Relaxed structures from a DFT study of the aqueous equilibrium [Hf(HO2)(OH)3(H2O)2] + H2O2 ⇌ [Hf(HO2)2(OH)2(H2O)2] + H2O; ligand, in any protonation state: peroxide

They can include metastable forms and fragments. Learned potentials proposed many of the starting structures.

A dissolved species (8 H, 1 Hf and 8 O atoms, singlet), relaxed in B3LYP-D4 in a continuum of water:
17
pbc="F F F"
Hf 0.535 -0.071 -0.578
O 2.338 -0.948 -0.967
O 1.407 -1.05 -2.136
O -0.896 -1.393 1.793
O -0.433 -1.658 0.444
O 0.996 1.904 -0.799
O -1.115 -0.015 -2.135
O 1.449 0.095 1.535
O -1.283 0.96 0.521
H -1.4 -2.197 2.007
H 1.804 2.126 -1.282
H -1.16 -0.725 -2.797
H -2.025 0.148 -1.836
H 0.881 -0.369 2.18
H 1.563 0.997 1.877
H -1.54 0.366 1.256
H -1.122 1.831 0.917

A dissolved species (6 H, 1 Hf and 7 O atoms, singlet), relaxed in B3LYP-D4 in a continuum of water:
14
pbc="F F F"
Hf -0.235 -0.106 0.498
O -0.114 -2.2 0.317
O -1.287 -1.849 -0.511
O 1.21 1.455 1.281
O 1.594 0.048 1.514
O -1.432 -0.054 2.099
O 1.19 -0.096 -1.352
O -1.252 1.193 -0.689
H 0.808 0.064 -2.23
H -0.956 2.105 -0.817
H -2.23 0.488 2.167
H 1.849 -0.801 -1.461
H -0.992 -2.015 -1.428
H 1.848 1.769 0.61

A dissolved species (10 H, 1 Hf and 9 O atoms, singlet), relaxed in B3LYP-D4 in a continuum of water:
20
pbc="F F F"
Hf -0.405 -0.564 0.042
O -1.318 1.428 0.005
O -0.375 2.538 -0.118
O -2.399 -0.807 0.664
O -1.95 -0.239 1.941
O -1.142 -1.521 -1.596
O 0.738 0.694 -1.644
O 1.063 0.736 1.261
O 1.621 -1.567 -0.653
O 0.091 -2.077 1.351
H -0.961 3.313 -0.147
H -2.124 0.717 1.813
H -0.543 -1.753 -2.319
H 0.493 1.629 -1.471
H 0.414 0.493 -2.536
H 2.013 0.556 1.176
H 0.932 1.68 1.035
H 2.021 -2.092 0.059
H 2.311 -0.97 -0.986
H -0.479 -2.194 2.123

A dissolved species (8 H, 1 Hf and 8 O atoms, singlet), relaxed in B3LYP-D4 in a continuum of water:
17
pbc="F F F"
Hf 0.056 0.519 0.59
O -1.017 1.419 2.151
O -1.69 0.115 2.04
O -1.357 0.984 -0.906
O -1.826 0.016 -1.871
O 1.346 -0.616 1.656
O 1.423 0.207 -1.278
O -0.624 -1.568 -0.169
O 1.065 2.286 0.623
H 1.761 2.435 -0.032
H 1.437 -1.576 1.595
H -1.403 -0.37 2.838
H 0.98 -0.214 -2.034
H -1.324 0.244 -2.674
H -1.129 -1.37 -0.994
H 2.23 -0.312 -1.125
H 0.073 -2.198 -0.412

A dissolved species (8 H, 1 Hf and 8 O atoms, singlet), relaxed in B3LYP-D4 in a continuum of water:
17
pbc="F F F"
Hf -0.126 -0.226 -0.748
O -1.696 -1.485 -1.181
O -0.388 -2.225 -1.195
O 0.909 0.284 -2.456
O -0.369 1.065 -2.342
O -0.263 -0.723 1.533
O -1.931 1.029 -0.01
O 1.951 -1.1 -0.221
O 0.978 1.567 0.272
H 0.166 -1.544 1.825
H -1.148 -0.726 1.933
H -1.728 1.858 0.453
H -2.593 0.572 0.534
H 2.581 -0.522 0.24
H 1.965 -1.948 0.254
H 0.813 2.44 -0.122
H 0.88 1.682 1.231

A dissolved species (6 H, 1 Hf and 7 O atoms, singlet), relaxed in B3LYP-D4 in a continuum of water:
14
pbc="F F F"
Hf 0.271 -0.458 0.416
O 0.118 -1.519 2.144
O 0.124 -0.035 2.406
O -0.138 -2.196 -0.674
O -0.168 -1.197 -1.76
O -1.978 -0.004 0.245
O 2.24 -0.399 0.039
O 0.295 1.784 -0.049
H 0.649 -1.374 -2.265
H -2.346 0.748 0.738
H -2.399 0.013 -0.631
H 2.854 0.286 0.336
H -0.523 2.231 -0.322
H 1.001 2.122 -0.623

A dissolved species (10 H, 1 Hf and 9 O atoms, singlet), relaxed in B3LYP-D4 in a continuum of water:
20
pbc="F F F"
Hf 0.329 -0.057 -0.327
O 1.485 -0.524 -1.946
O 0.352 -1.494 -1.876
O 1.371 1.769 -0.64
O 1.367 2.64 0.534
O -1.112 0.777 -1.974
O 0.967 0.293 1.649
O 1.434 -2.019 0.416
O -1.532 -1.228 0.319
O -1.189 1.582 0.52
H -1.361 0.077 -2.6
H -1.936 1.186 -1.665
H 1.425 1.958 1.257
H 1.652 -0.268 2.036
H 1.235 -2.628 -0.319
H 1.096 -2.439 1.223
H -1.817 -1.176 1.246
H -1.568 -2.168 0.075
H -1.582 1.358 1.379
H -0.617 2.36 0.693

A dissolved species (6 H, 1 Hf and 7 O atoms, singlet), relaxed in B3LYP-D4 in a continuum of water:
14
pbc="F F F"
Hf -0.495 0.193 0.304
O -1.978 1.404 -0.433
O -2.443 -0.014 -0.303
O -0.661 0.439 2.301
O 0.736 -0.052 1.982
O 1.044 -0.457 -1.235
O -0.745 -2.05 0.394
O 0.635 2.129 0.004
H 1.321 -1.387 -1.291
H 0.019 -2.621 0.577
H 1.597 2.151 0.135
H 1.828 0.087 -1.417
H 0.441 2.692 -0.763
H -1.299 -2.515 -0.255

A dissolved species (10 H, 1 Hf and 9 O atoms, singlet), relaxed in B3LYP-D4 in a continuum of water:
20
pbc="F F F"
Hf -0.181 0.28 0.103
O -0.99 -1.666 0.364
O -0.168 -2.849 0.217
O -1.416 0.912 -1.52
O -2.644 1.637 -1.282
O 1.756 -1.054 0.312
O -1.658 1.168 1.185
O 1.193 1.763 -0.095
O 0.483 -0.605 -1.973
O 0.397 0.197 2.384
H 1.422 -0.495 -2.198
H 1.382 -1.968 0.335
H 2.153 1.654 -0.064
H -2.354 1.516 0.598
H -0.212 0.782 2.867
H -0.334 -3.119 -0.704
H -2.419 2.539 -1.571
H -0.023 -0.195 -2.696
H 1.292 0.468 2.644
H 2.322 -0.966 1.094

A dissolved species with 12 outer waters (30 H, 1 Hf and 19 O atoms, singlet), relaxed in B3LYP-D4 in a continuum of water:
50
pbc="F F F"
Hf 0.724 -1.122 -0.636
O 0.366 -2.05 1.18
O 0.399 -0.571 1.35
O 0.433 -2.934 -1.606
O 0.678 -2.042 -2.757
O -1.32 -0.537 -1.239
O 2.756 -1.15 -0.717
O 0.965 1.068 -1.106
H 1.619 -2.271 -3.029
H -1.59 0.41 -1.105
H -2.098 -1.149 -1.05
H 3.286 -0.359 -0.542
H 0.144 1.607 -0.92
H 1.74 1.487 -0.623
O 3.073 1.939 0.227
H 2.982 1.48 1.101
H 3.127 2.885 0.431
O -2.442 2.85 1.525
H -2.084 2.081 2.035
H -2.011 3.629 1.909
O -2.152 -3.058 1.623
H -1.248 -2.677 1.504
H -2.587 -2.482 2.295
O -3.234 -2.248 -0.701
H -2.903 -2.589 0.178
H -4.09 -1.835 -0.511
O -1.541 3.312 -3.326
H -0.737 2.802 -3.59
H -1.277 4.243 -3.371
O -1.463 2.085 -0.884
H -1.629 2.667 -1.664
H -1.852 2.487 -0.067
O 2.662 0.395 2.447
H 1.803 0.026 2.105
H 2.438 0.847 3.275
O -1.479 0.622 2.825
H -0.807 0.138 2.268
H -1.01 0.861 3.639
O -3.345 -1.301 3.422
H -2.727 -0.553 3.23
H -4.208 -1.006 3.094
O 2.643 -2.58 2.69
H 1.828 -2.5 2.141
H 2.932 -1.654 2.775
O 0.629 1.673 -3.853
H 0.889 1.427 -2.939
H 1.415 2.094 -4.233
O 3.274 -2.506 -2.995
H 3.295 -1.979 -2.153
H 3.736 -1.964 -3.653

A dissolved species with 12 outer waters (30 H, 1 Hf and 19 O atoms, singlet), relaxed in B3LYP-D4 in a continuum of water:
50
pbc="F F F"
Hf -0.202 -1.126 0.147
O -0.025 -1.702 2.118
O -0.001 -0.213 2.007
O -0.836 -3.037 -0.368
O -0.77 -2.383 -1.689
O -2.38 -0.594 0.192
O 1.773 -1.28 -0.341
O -0.075 0.768 -1.011
H -0.012 -2.888 -2.141
H -2.625 0.357 0.365
H -2.838 -0.821 -0.662
H 2.184 -0.703 -0.998
H -0.875 1.135 -1.488
H 0.408 1.517 -0.565
O -3.231 -1.01 -2.341
H -2.438 -1.565 -2.458
H -2.923 -0.091 -2.511
O 4.251 -0.867 2.157
H 3.626 -1.628 2.266
H 4.586 -0.953 1.251
O 2.695 -3.748 -0.364
H 3.649 -3.764 -0.53
H 2.437 -2.779 -0.362
O -3.059 1.995 0.398
H -3.919 2.223 0.78
H -2.378 2.529 0.897
O -1.156 3.292 1.769
H -0.308 3.124 1.3
H -1.144 2.682 2.545
O 1.143 -3.87 -2.651
H 1.656 -3.483 -3.378
H 1.773 -3.928 -1.89
O 2.43 -2.917 2.464
H 1.564 -2.447 2.371
H 2.533 -3.388 1.614
O -2.291 1.612 -2.207
H -2.719 1.915 -1.374
H -2.238 2.394 -2.806
O 1.213 2.633 0.404
H 1.794 3.294 -0.002
H 1.765 2.139 1.07
O 2.315 1.137 2.352
H 3.065 0.509 2.233
H 1.511 0.56 2.301
O -1.236 1.364 3.773
H -2.163 1.11 3.894
H -0.855 0.675 3.166
O -2.11 3.746 -3.942
H -2.371 4.586 -3.534
H -1.191 3.889 -4.22

A dissolved species with 12 outer waters (32 H, 1 Hf and 20 O atoms, singlet), relaxed in B3LYP-D4 in a continuum of water:
53
pbc="F F F"
Hf -1.129 -0.525 0.765
O -2.063 0.174 2.492
O -2.769 -1.098 2.268
O -2.537 0.212 -0.604
O -2.877 -0.476 -1.826
O 0.167 -1.862 1.668
O 0.201 -0.898 -1.032
O -1.977 -2.467 -0.192
O -0.115 1.267 0.866
H 0.792 1.374 1.23
H 0.335 -2.689 1.17
H -2.362 -1.711 2.956
H -0.042 -0.438 -1.872
H -2.187 -0.131 -2.445
H -2.346 -2.181 -1.054
H 1.189 -0.835 -0.932
H -1.253 -3.117 -0.372
O 2.429 -3.372 -1.755
H 2.653 -2.446 -1.515
H 2.221 -3.342 -2.701
O -1.544 4.409 -1.858
H -1.452 5.238 -1.365
H -2.214 3.88 -1.35
O -1.252 -2.56 3.87
H -1.433 -3.512 3.877
H -0.594 -2.421 3.136
O 2.694 -1.039 1.984
H 1.75 -1.367 1.959
H 3.183 -1.636 2.568
O 2.527 1.711 1.716
H 2.71 0.763 1.897
H 2.823 1.85 0.791
O 0.353 2.452 -1.526
H 0.113 2.038 -0.651
H -0.214 3.255 -1.61
O -3.228 2.866 -0.357
H -2.761 3.053 0.491
H -3.023 1.914 -0.527
O 2.996 1.946 -1.066
H 3.639 2.496 -1.539
H 2.1 2.262 -1.343
O 2.874 -0.801 -0.75
H 2.954 -0.9 0.229
H 3.04 0.151 -0.938
O -1.585 3.289 1.851
H -1.97 2.983 2.686
H -1.014 2.53 1.542
O -0.703 0.578 -3.11
H -0.31 1.37 -2.647
H -0.341 0.559 -4.008
O 0.257 -4.011 -0.208
H 0.268 -4.967 -0.056
H 1.025 -3.818 -0.804

A dissolved species with 12 outer waters (32 H, 1 Hf and 20 O atoms, singlet), relaxed in B3LYP-D4 in a continuum of water:
53
pbc="F F F"
Hf 0.049 -0.294 0.703
O -1.482 0.783 1.642
O -1.9 -0.609 1.845
O -1.065 -0.496 -1.039
O -0.897 -1.611 -1.938
O 1.146 -0.889 2.352
O 1.767 -0.704 -0.679
O -0.061 -2.588 0.442
O 0.833 1.635 0.498
H 1.635 1.609 -0.046
H 1.552 -1.773 2.353
H -1.68 -0.78 2.82
H 1.696 -0.437 -1.627
H -0.219 -1.247 -2.568
H -0.267 -2.718 -0.508
H 2.709 -0.774 -0.375
H 0.824 -2.998 0.61
O 0.97 -0.112 -3.192
H 1.415 -0.248 -4.041
H 0.419 0.718 -3.284
O -0.624 2.05 -3.342
H -1.559 1.747 -3.243
H -0.486 2.616 -2.549
O -3.283 1.376 -2.812
H -3.431 0.406 -2.774
H -3.231 1.656 -1.868
O 4.088 -1.079 0.56
H 4.986 -1.01 0.202
H 4.028 -0.437 1.316
O -0.499 3.449 -0.931
H -0.165 4.339 -0.747
H 0.017 2.826 -0.344
O 2.446 -3.268 1.249
H 3.148 -2.639 0.969
H 2.88 -4.125 1.37
O -0.854 -0.926 4.216
H -0.958 -1.803 4.615
H -0.001 -0.963 3.71
O -4.279 -1.224 0.254
H -4.018 -1.3 -0.688
H -3.457 -1.017 0.734
O 3.483 0.455 2.715
H 3.229 1.4 2.631
H 2.607 -0.009 2.67
O 2.139 2.929 2.511
H 2.526 3.717 2.102
H 1.59 2.512 1.796
O -3.55 -1.399 -2.492
H -3.952 -2.025 -3.112
H -2.591 -1.626 -2.452
O -2.945 2.336 -0.209
H -2.569 1.693 0.431
H -2.162 2.877 -0.457
